Relaxed structures: amorphous Si oxynitride with 11% N

A learned potential made each cell by melting and quenching, and DFT then relaxed it at 0 K.

A cell of the glass, with its volume free (N8O60Si36), relaxed in r2SCAN+rVV10:
104
Lattice="11.1789 0 0 0 11.1789 0 0 0 11.1789" pbc="T T T"
Si 5.36 1.581 0.021
O 4.658 0.123 0.054
O 2.453 8.604 0.079
Si 9.644 2.618 0.165
O 1.936 6.038 0.223
Si 10.322 10.991 0.181
O 0.773 11.076 0.502
N 4.847 8.844 0.936
O 10.972 2.591 1.065
O 0.103 7.735 1.067
Si 1.359 2.861 1.248
O 8.527 3.128 1.218
O 4.079 4.9 1.324
Si 5.693 5.172 1.321
Si 4.572 10.454 1.421
O 5.271 1.96 1.613
Si 2.606 5.428 1.575
O 9.751 11.062 1.711
Si 1.611 0.039 1.918
N 6.203 6.615 1.897
O 3.071 10.547 1.974
O 1.918 1.624 2.117
O 1.649 4.223 2.073
O 6.352 4.066 2.275
Si 5.35 7.886 2.266
Si 10.516 7.538 2.475
O 5.718 10.854 2.518
Si 7.735 3.362 2.616
O 9.854 6.07 2.618
O 2.669 6.63 2.682
O 9.617 8.833 2.824
Si 5.857 1.25 2.995
Si 10.232 10.332 3.079
O 7.341 1.877 3.204
N 0.789 10.465 3.237
O 0.394 7.582 3.674
O 8.437 4.284 3.75
O 5.128 8.373 3.825
Si 1.885 7.18 3.996
Si 9.455 5.497 4.109
O 5.101 1.335 4.43
O 9.571 10.999 4.372
O 2.55 8.565 4.494
Si 1.792 10.016 4.613
O 3.055 11.024 4.743
O 9.067 6.893 4.896
O 10.587 4.748 5.022
O 4.273 6.264 5.121
O 1.75 6.074 5.155
Si 5.182 7.567 5.314
O 9.886 2.276 5.356
O 6.685 7.071 5.42
Si 4.261 0.553 5.607
Si 9.388 0.784 5.648
Si 8.076 7.668 5.939
O 0.778 9.859 5.882
O 7.815 0.729 6.019
O 3.31 4.073 5.95
Si 3.052 5.636 5.973
Si 10.698 3.496 6.052
O 7.821 9.287 6.22
O 1.027 2.941 6.345
O 3.493 1.64 6.545
N 5.428 10.738 6.62
Si 2.586 2.938 6.819
Si 7.163 10.687 6.85
O 10.218 0.231 6.948
N 4.798 8.034 7.034
O 3.037 10.373 7.168
Si 0.026 10.171 7.273
O 8.515 7.099 7.352
O 10.021 3.926 7.464
O 2.939 6.213 7.486
Si 4.457 9.618 7.55
O 10.354 8.933 7.887
Si 4.305 6.739 8.19
O 5.222 5.391 8.347
O 2.666 3.299 8.403
O 8.21 2.298 8.512
O 7.585 10.938 8.467
O 0.984 10.474 8.565
Si 9.002 3.707 8.704
Si 2.583 10.688 8.726
Si 8.255 6.661 8.849
N 7.918 4.982 8.872
N 3.913 9.672 9.245
O 2.669 0.939 9.408
Si 10.444 8.458 9.442
Si 8.015 1.008 9.484
Si 6.382 5.418 9.5
O 6.802 7.041 9.506
O 0.689 7.728 9.687
Si 2.964 2.481 9.758
O 4.137 7.184 9.76
O 9.399 7.279 9.765
O 9.838 3.639 10.105
O 4.504 2.578 10.259
O 6.807 1.365 10.525
O 10.099 9.656 10.476
N 9.417 1.044 10.568
Si 3.94 8.578 10.588
O 6.076 4.813 10.938
O 2.023 2.98 10.958
Si 1.284 7.492 11.165

A cell of the glass, with its volume free (N6O57Si33), relaxed in r2SCAN+rVV10:
96
Lattice="10.9393 0 0 0 10.9393 0 0 0 10.9393" pbc="T T T"
O 2.447 10.125 0.233
O 4.589 8.588 0.262
O 5.051 0.692 0.409
Si 2.224 4.869 0.475
Si 9.189 5.068 0.495
Si 7.955 7.691 0.671
Si 1.642 0.4 0.94
O 3.479 5.615 1.174
O 7.429 0.273 1.267
O 6.601 7.487 1.531
O 1.321 4.19 1.59
O 9.224 8.028 1.624
Si 5.257 8.37 1.714
Si 5.881 0.36 1.759
O 2.708 1.279 1.827
N 9.841 5.069 1.938
O 0.524 10.788 1.963
N 10.296 2.338 2.406
O 5.495 9.842 2.351
Si 10.892 3.857 2.478
Si 3.639 6.099 2.708
O 4.333 7.544 2.738
O 5.178 1.472 2.752
Si 10.788 0.927 3.029
Si 3.607 1.268 3.14
Si 9.045 7.983 3.221
O 4.519 4.925 3.425
O 2.235 6.262 3.505
O 8.011 9.197 3.59
O 8.322 6.595 3.681
O 9.804 0.075 3.99
O 7.306 0.841 4.031
O 10.442 8.139 4.044
O 1.104 1.194 4.105
O 3.189 2.641 4.11
O 3.554 10.914 4.094
N 0.785 4.043 4.162
Si 8.341 10.564 4.394
Si 1.46 2.614 4.706
Si 4.226 3.936 4.66
O 5.623 3.112 4.837
Si 1.623 5.423 4.758
Si 6.484 1.724 5.138
Si 7.812 6.432 5.199
O 6.281 6.985 5.278
O 0.602 6.361 5.601
Si 10.542 7.647 5.597
Si 4.206 10.599 5.553
N 3.109 4.881 5.689
O 7.848 4.89 5.658
O 4.572 9.046 5.703
O 5.52 0.585 5.776
O 8.224 10.159 5.969
O 7.665 2.268 6.115
N 8.878 7.437 6.129
O 1.648 2.421 6.294
Si 5.462 7.866 6.368
O 3.097 0.16 6.633
O 0.202 8.78 6.61
Si 7.802 3.74 6.78
O 4.198 2.541 6.881
Si 8.166 8.826 6.91
Si 2.827 1.674 7.115
O 4.477 6.862 7.134
Si 3.446 5.616 7.251
O 6.62 8.513 7.318
O 6.473 3.888 7.702
O 9.155 3.882 7.651
O 2.092 6.175 7.925
Si 5.029 3.282 8.088
Si 10.696 9.028 8.164
O 9.072 9.122 8.218
O 4.106 4.586 8.336
O 2.472 1.759 8.657
O 0.319 10.422 8.756
O 9.742 1.685 8.914
Si 9.882 3.293 8.957
O 0.54 3.566 9.038
O 0.247 7.751 9.032
O 5.193 2.13 9.198
Si 1.687 7.032 9.243
O 4.364 10.399 9.261
O 2.787 8.214 9.398
O 6.967 0.255 9.605
Si 5.389 0.633 9.776
Si 10.583 0.581 9.761
Si 1.658 2.606 9.762
Si 3.537 9.362 10.249
O 9.201 3.955 10.276
O 2.691 3.592 10.508
O 1.523 6.023 10.497
N 0.889 1.362 10.661
O 7.667 8.956 10.666
O 9.491 10.795 10.687
O 8.311 6.297 10.846
Si 7.913 10.555 10.773

A cell of the glass, with its volume free (N8O58Si35), relaxed in r2SCAN+rVV10:
101
Lattice="11.5154 0 0 0 11.5154 0 0 0 11.5154" pbc="T T T"
N 10.273 2.72 0.034
Si 8.971 1.722 0.289
Si 0.409 2.032 0.367
Si 2.348 11.347 0.381
O 10.954 5.406 0.747
Si 3.313 6.755 0.793
Si 6.245 7.478 0.808
O 4.626 7.706 0.754
O 1.868 9.82 0.82
Si 5.377 4.575 0.99
O 6.32 5.861 0.985
O 9.147 7.431 1.094
O 3.76 5.167 1.448
N 8.637 10.13 1.391
O 2.199 7.374 1.745
O 2.983 0.452 1.837
O 8.655 1.284 1.851
O 0.232 2.069 2.022
Si 8.486 8.573 2.092
Si 1.85 8.956 2.141
O 5.781 3.599 2.165
O 6.905 8.14 2.153
Si 11.226 5.298 2.339
O 1.249 4.805 2.576
Si 8.903 11.355 2.558
O 2.951 2.861 2.828
Si 2.764 4.433 2.803
O 0.416 9.024 2.862
O 10.084 4.352 2.962
O 3.012 9.46 3.141
O 10.437 11.423 3.11
Si 2.698 1.265 3.197
O 11.111 6.642 3.165
Si 11.306 1.266 3.34
O 9.32 8.512 3.473
O 7.816 3.29 3.728
Si 6.319 3.85 3.682
Si 10.895 8.121 3.711
O 7.888 10.935 3.755
O 1.269 0.943 3.956
O 3.429 5.214 4.042
Si 9.388 3.488 4.113
O 6.082 5.426 4.075
O 4.544 7.581 4.063
O 5.375 10.018 4.204
O 10.318 2.176 4.287
Si 4.053 9.104 4.298
O 3.727 0.96 4.443
O 5.234 3.088 4.567
Si 4.689 6.087 4.616
Si 6.658 10.812 4.772
O 6.27 0.802 5.113
Si 4.932 1.667 5.246
O 11.234 8.167 5.264
O 9.266 4.266 5.528
O 3.219 9.256 5.692
O 4.643 6.197 6.22
O 7.028 10.087 6.186
N 9.772 10.069 6.573
O 6.829 3.808 6.676
Si 10.97 8.922 6.682
O 4.788 2 6.821
Si 8.396 4.258 6.876
Si 8.303 9.648 7.038
Si 2.492 9.867 6.991
O 0.954 9.472 7.083
Si 5.619 3.154 7.592
Si 4.205 5.832 7.719
O 10.472 7.738 7.715
N 8.628 5.677 7.812
O 4.531 4.29 7.961
N 3.3 10.749 8.036
O 9.021 3.3 8.06
O 2.666 6.322 8.119
Si 9.058 7.23 8.317
N 7.865 8.562 8.292
O 6.257 2.598 8.964
O 4.827 6.751 8.956
Si 9.117 4.583 9.11
Si 3.265 7.114 9.449
O 5.321 9.526 9.373
Si 3.769 10.097 9.485
O 10.611 4.663 9.722
O 2.938 8.648 9.685
Si 6.828 9.12 9.663
O 9.317 6.783 9.892
O 7.885 4.419 10.176
O 7.51 10.496 10.238
Si 6.78 3.232 10.348
O 9.651 9.153 10.683
O 2.873 6.336 10.83
O 3.581 10.974 10.842
N 7.129 7.983 10.946
O 9.487 0.367 11.063
O 5.44 3.837 11.095
Si 8.874 7.768 11.058
Si 11.069 4.176 11.191
Si 8.824 10.451 11.213
N 1.131 0.723 11.292
O 7.495 2.135 11.266
O 1.038 3.522 11.39

A cell of the glass, with its volume free (N6O57Si33), relaxed in r2SCAN+rVV10:
96
Lattice="11.1359 0 0 0 11.1359 0 0 0 11.1359" pbc="T T T"
Si 2.784 5.434 -0.001
O 4.358 5.002 0.097
Si 7.632 9.827 0.297
N 5.447 2.49 0.525
O 2.419 6.947 0.509
Si 1.418 8.226 0.517
O 8.728 3.498 0.897
O 1.969 4.349 0.894
O 5.378 7.164 1.026
Si 5.177 4.051 1.138
O 2.355 9.465 1.066
O 2.888 1.852 1.228
O 0.238 7.837 1.535
O 6.537 4.755 1.559
O 7.624 9.783 1.911
Si 2.638 3.316 1.987
O 4.852 9.41 2.067
Si 7.903 4.139 2.153
O 4.126 3.869 2.365
Si 3.273 9.681 2.364
Si 5.291 7.845 2.493
O 10.258 9.988 2.599
Si 10.604 8.429 2.81
O 8.774 0.886 2.878
O 8.553 5.389 2.917
Si 8.725 10.414 2.918
O 9.174 7.744 2.964
O 7.577 3.06 3.311
O 6.634 7.399 3.256
O 1.803 3.367 3.352
Si 8.083 6.783 3.621
O 4.084 7.513 3.557
N 2.717 9.872 3.847
Si 8.497 1.966 4.048
O 0.288 8.177 4.142
O 8.249 9.929 4.39
O 1.106 5.688 4.523
O 9.877 2.604 4.602
Si 1.875 4.259 4.723
Si 3.416 8.608 4.696
O 3.381 4.52 5.216
Si 0.901 7.15 5.199
O 7.791 1.206 5.301
N 8.142 6.689 5.329
O 2.338 7.762 5.589
O 4.644 9.096 5.645
Si 8.116 10.809 5.737
O 0.962 3.423 5.779
Si 10.496 3.266 5.939
O 9.802 4.698 6.148
N 5.938 5.031 6.325
Si 9.439 6.227 6.334
O 10.85 7.038 6.366
Si 6.833 6.369 6.466
O 9.563 10.726 6.473
Si 4.311 4.76 6.563
O 6.915 10.232 6.614
Si 5.674 9.224 6.867
O 6.272 7.744 7.141
O 10.128 2.448 7.275
O 3.742 6.094 7.311
O 3.745 3.532 7.512
O 0.783 9.766 7.588
O 8.376 6.31 7.688
Si 10.404 10.329 7.774
O 3.529 1.005 7.919
O 4.945 9.856 8.161
O 1.301 2.406 8.392
Si 2.931 2.458 8.368
O 2.383 7.92 8.352
O 9.606 9.141 8.534
Si 10.892 2.012 8.637
Si 3.341 6.697 8.712
O 10.608 0.429 8.791
Si 1.618 9.21 8.875
Si 4.058 10.966 8.915
Si 8.376 6.121 9.365
O 2.51 5.551 9.544
O 2.695 10.262 9.47
O 8.69 4.595 9.596
O 4.542 7.323 9.637
O 7.46 2.372 9.908
O 10.204 2.618 9.979
O 3.224 2.702 9.952
O 6.95 6.476 10.002
O 9.582 6.995 9.968
Si 10.04 8.553 9.988
N 4.848 0.594 10.237
N 0.609 8.716 10.204
Si 8.762 3.219 10.417
Si 5.808 7.458 10.621
Si 6.368 1.414 10.678
O 6.517 8.928 10.682
O 7.386 0.238 11.097
Si 3.957 1.832 11.091
O 9.134 9.349 11.055

A cell of the glass, with its volume free (N8O58Si35), relaxed in r2SCAN+rVV10:
101
Lattice="11.56 0 0 0 11.56 0 0 0 11.56" pbc="T T T"
Si 4.256 11.528 0.249
O 5.898 8.116 0.428
Si 8.277 11.343 0.379
Si 4.652 7.064 0.489
O 1.118 6.893 0.635
Si 7.434 8.572 0.643
N 2.769 11.194 0.614
O 9.778 10.887 0.783
Si 1.366 0.415 0.9
O 7.308 10.152 0.92
Si 6.282 1.864 0.981
Si 0.164 2.967 1.022
Si 11.375 6.068 1.063
N 7.875 1.253 1.244
O 5.317 0.568 1.253
O 1.408 2.03 1.386
O 10.348 2.301 1.416
O 5.567 3.05 1.773
O 0.179 4.522 1.842
O 8.272 7.807 1.8
O 4.272 6.894 2.048
O 0.473 11.184 2.012
Si 10.49 10.819 2.233
Si 9.123 1.731 2.314
N 10.648 6.566 2.529
Si 9.533 7.897 2.821
O 10.32 9.307 2.798
O 9.713 0.416 3.108
O 8.778 2.985 3.234
Si 5.084 3.26 3.337
O 5.18 4.895 3.452
Si 11.318 5.271 3.485
Si 4.736 6.412 3.549
O 6.442 2.635 4.043
N 3.741 2.667 4.069
O 1.194 5.422 4.14
O 6.074 7.235 4.059
O 8.83 7.712 4.245
O 7.858 5.325 4.262
Si 8.735 3.996 4.481
O 10.32 4.51 4.475
O 3.473 6.619 4.582
Si 7.527 6.843 4.694
Si 2.32 5.713 5.315
Si 6.679 2.518 5.627
Si 3.767 3.015 5.674
O 8.15 3.284 5.823
O 6.916 0.96 5.971
O 2.992 4.446 6.019
O 7.459 9.921 6.099
O 5.352 3.148 6.319
O 7.569 7.156 6.289
O 1.414 6.433 6.484
O 3.039 1.977 6.739
Si 7.367 11.334 6.924
O 5.517 8.386 7.03
Si 7.145 8.575 6.965
O 0.484 8.54 7.834
N 8.802 0.027 7.853
Si 1.493 7.265 7.864
O 2.983 7.871 7.887
O 6.234 11.019 8.073
O 3.711 11.319 8.061
Si 3.425 1.364 8.16
Si 4.537 7.952 8.231
N 8.011 8.819 8.445
O 7.231 2.035 8.598
O 0.902 10.98 8.696
O 11.531 1.902 8.782
O 4.684 2.088 8.817
O 4.929 6.52 8.819
Si 4.921 10.699 8.926
O 10.74 4.491 8.959
Si 8.84 10.276 9.013
O 9.888 6.952 9.101
Si 0.308 9.543 9.102
Si 8.469 1.164 9.162
O 6.029 4.238 9.272
O 4.731 9.144 9.303
O 2.368 1.508 9.376
Si 6.011 2.665 9.44
N 1.095 6.496 9.436
Si 0.933 0.809 9.505
Si 8.438 7.552 9.513
O 10.311 9.751 9.455
Si 10.798 3.032 9.659
Si 11.007 5.931 9.66
O 7.387 6.35 9.667
Si 5.909 5.717 9.801
O 9.356 2.34 9.89
N 8.25 11.399 10.244
O 1.137 8.939 10.399
O 5.003 11.339 10.418
Si 1.744 7.471 10.787
O 8.423 8.327 10.939
O 0.501 0.558 11.046
O 6.201 2.272 10.982
O 0.089 3.365 11.026
O 3.332 7.5 11.158
O 5.277 5.753 11.302
O 10.569 5.818 11.266

A cell of the glass, with its volume free (N8O60Si36), relaxed in r2SCAN+rVV10:
104
Lattice="11.2868 0 0 0 11.2868 0 0 0 11.2868" pbc="T T T"
Si 4.04 7.14 0.237
O 2.232 7.655 0.317
O 8.968 4.839 0.416
Si 7.545 5.623 0.367
O 6.251 4.638 0.496
Si 1.883 9.406 0.59
O 5.279 11.149 0.665
O 3.472 3.822 0.856
Si 10.464 4.491 0.929
O 0.133 5.855 0.874
Si 4.938 9.601 0.996
Si 2.826 2.359 1.082
Si 10.431 10.64 1.343
O 3.27 9.727 1.357
O 0.532 9.717 1.473
O 7.59 6.733 1.563
O 1.434 2.455 1.848
O 4.37 7.146 1.842
O 6.341 9.282 1.901
O 10.669 0.801 2.033
O 3.873 1.618 2.034
O 9.09 9.921 1.971
Si 5.108 0.648 2.081
N 10.425 3.651 2.411
O 6.5 1.295 2.525
Si 0.042 2.216 2.609
Si 7.701 9.599 2.71
O 7.855 3.429 2.929
Si 7.757 6.55 3.185
O 4.678 10.825 3.232
O 5.264 3.439 3.299
Si 4.682 6.766 3.374
Si 6.639 2.592 3.509
Si 9.212 4.131 3.559
O 6.206 6.338 3.668
O 7.966 8.215 3.719
O 3.728 5.559 3.828
N 9.019 5.742 3.763
O 2.299 0.591 4.079
O 7.621 10.46 4.126
O 0.361 2.115 4.207
O 2.766 3.259 4.258
Si 4.152 4.085 4.295
O 4.294 8.04 4.282
Si 3.725 11.255 4.469
Si 1.869 2.013 4.762
O 9.418 3.255 4.94
O 4.479 1.209 5.153
N 6.867 2.164 5.197
Si 7.851 9.214 5.161
O 3.42 10.087 5.514
Si 3.489 8.489 5.602
O 2.057 7.753 5.7
N 4.931 3.984 5.81
Si 5.32 2.269 6.005
Si 8.229 2.91 5.954
O 6.583 8.888 6.06
O 9.165 9.229 6.075
O 2.067 1.974 6.377
O 7.619 4.299 6.546
O 6.114 6.411 6.571
Si 6.095 4.83 6.765
O 10.959 7.485 6.756
Si 1.249 7.258 7.005
O 4.256 8.157 6.985
O 8.761 1.933 7.129
Si 5.828 7.888 7.115
O 1.55 5.698 7.322
Si 9.833 8.455 7.365
N 4.718 2.03 7.607
Si 2.983 2.077 7.719
O 8.717 7.526 8.089
O 5.805 4.431 8.31
O 1.623 8.25 8.257
O 2.616 3.506 8.459
O 2.613 0.754 8.589
O 0.083 3.782 8.574
Si 1.463 4.647 8.554
O 6.293 8.139 8.626
N 10.486 9.532 8.585
Si 8.382 1.628 8.668
Si 5.55 2.913 8.834
O 8.513 0.048 8.954
O 6.907 2.088 9.03
Si 7.693 7.757 9.347
Si 0.661 9.002 9.326
O 9.345 2.462 9.637
O 0.384 1.326 9.712
Si 9.329 10.188 9.723
Si 10.907 2.755 9.752
O 1.474 5.565 9.902
Si 1.794 0.552 9.96
O 4.829 3.079 10.244
O 8.27 9.033 10.174
O 7.531 6.46 10.26
N 1.584 10.124 10.31
O 0.116 7.828 10.368
N 4.177 5.868 10.577
Si 0.967 6.602 11.006
O 2.576 1.322 11.136
O 4.828 8.523 11.086
O 10.073 10.744 11.05
O 11.17 3.482 11.157
Si 4.692 4.427 11.183
